Relaxed surfaces of PrCo2P2 (I4/mmm)

Miller indices refer to the conventional cell with roughly a = 3.9 Å, c = 9.8 Å. A slab's termination, or an adsorbate's site, needn't be the most stable one. Unless it was free, the lattice is the bulk crystal's, which may come from another functional.

A (001) slab with H added as an adsorbate (Co16HP16Pr8, net moment 9.4 μB), relaxed in RPBE with the first 26 atoms held:
41
Lattice="7.7381 0 0 0 7.7381 0 0 0 26.1977" pbc="T T F"
Pr 0 0 6.879
Pr 3.869 0 6.879
P 1.935 1.92 7.992
P 5.804 1.92 7.992
P 1.935 5.818 7.992
P 5.804 5.818 7.992
Co 1.935 3.869 9.143
Co 5.804 3.869 9.143
Co 1.935 0 9.237
Co 5.804 0 9.237
Co 0 1.948 9.166
Co 3.869 1.948 9.166
Co 0 5.79 9.166
Co 3.869 5.79 9.166
P 0 0 10.316
P 3.869 0 10.316
P 0 3.869 10.29
P 3.869 3.869 10.29
Pr 1.935 1.936 11.849
Pr 5.804 1.936 11.849
Pr 1.935 5.802 11.849
Pr 5.804 5.802 11.849
P 0 0 13.381
P 3.869 0 13.381
P 0 3.869 13.408
P 3.869 3.869 13.408
Co 1.935 0 14.458
Co 5.804 0 14.456
Co 3.886 1.946 14.532
Co 7.722 1.946 14.532
Co 1.934 3.869 14.528
Co 3.885 5.792 14.532
Co 7.722 5.792 14.532
Co 5.804 3.869 14.58
P 1.935 1.929 15.65
P 5.804 1.887 15.729
P 1.935 5.809 15.65
P 5.804 5.851 15.729
Pr 0.104 0 16.931
Pr 3.765 0 16.931
H 1.935 0.001 18.403

A (001) slab with N added as an adsorbate (Co16NP16Pr8, net moment 9.1 μB), relaxed in RPBE with the first 26 atoms held:
41
Lattice="7.7381 0 0 0 7.7381 0 0 0 26.1977" pbc="T T F"
Pr 0 0 6.879
Pr 3.869 0 6.879
P 1.935 1.92 7.992
P 5.804 1.92 7.992
P 1.935 5.818 7.992
P 5.804 5.818 7.992
Co 1.935 3.869 9.143
Co 5.804 3.869 9.143
Co 1.935 0 9.237
Co 5.804 0 9.237
Co 0 1.948 9.166
Co 3.869 1.948 9.166
Co 0 5.79 9.166
Co 3.869 5.79 9.166
P 0 0 10.316
P 3.869 0 10.316
P 0 3.869 10.29
P 3.869 3.869 10.29
Pr 1.935 1.936 11.849
Pr 5.804 1.936 11.849
Pr 1.935 5.802 11.849
Pr 5.804 5.802 11.849
P 0 0 13.381
P 3.869 0 13.381
P 0 3.869 13.408
P 3.869 3.869 13.408
Co 1.935 7.734 14.44
Co 5.804 0.017 14.46
Co 0.009 1.948 14.533
Co 3.86 1.948 14.533
Co 0.009 5.796 14.526
Co 3.86 5.796 14.526
Co 1.935 3.86 14.565
Co 5.804 3.881 14.552
P 1.935 1.906 15.711
P 5.804 1.924 15.692
P 1.935 5.767 15.713
P 5.804 5.839 15.699
Pr 0.048 7.677 16.894
Pr 3.821 7.677 16.894
N 1.934 6.252 17.306
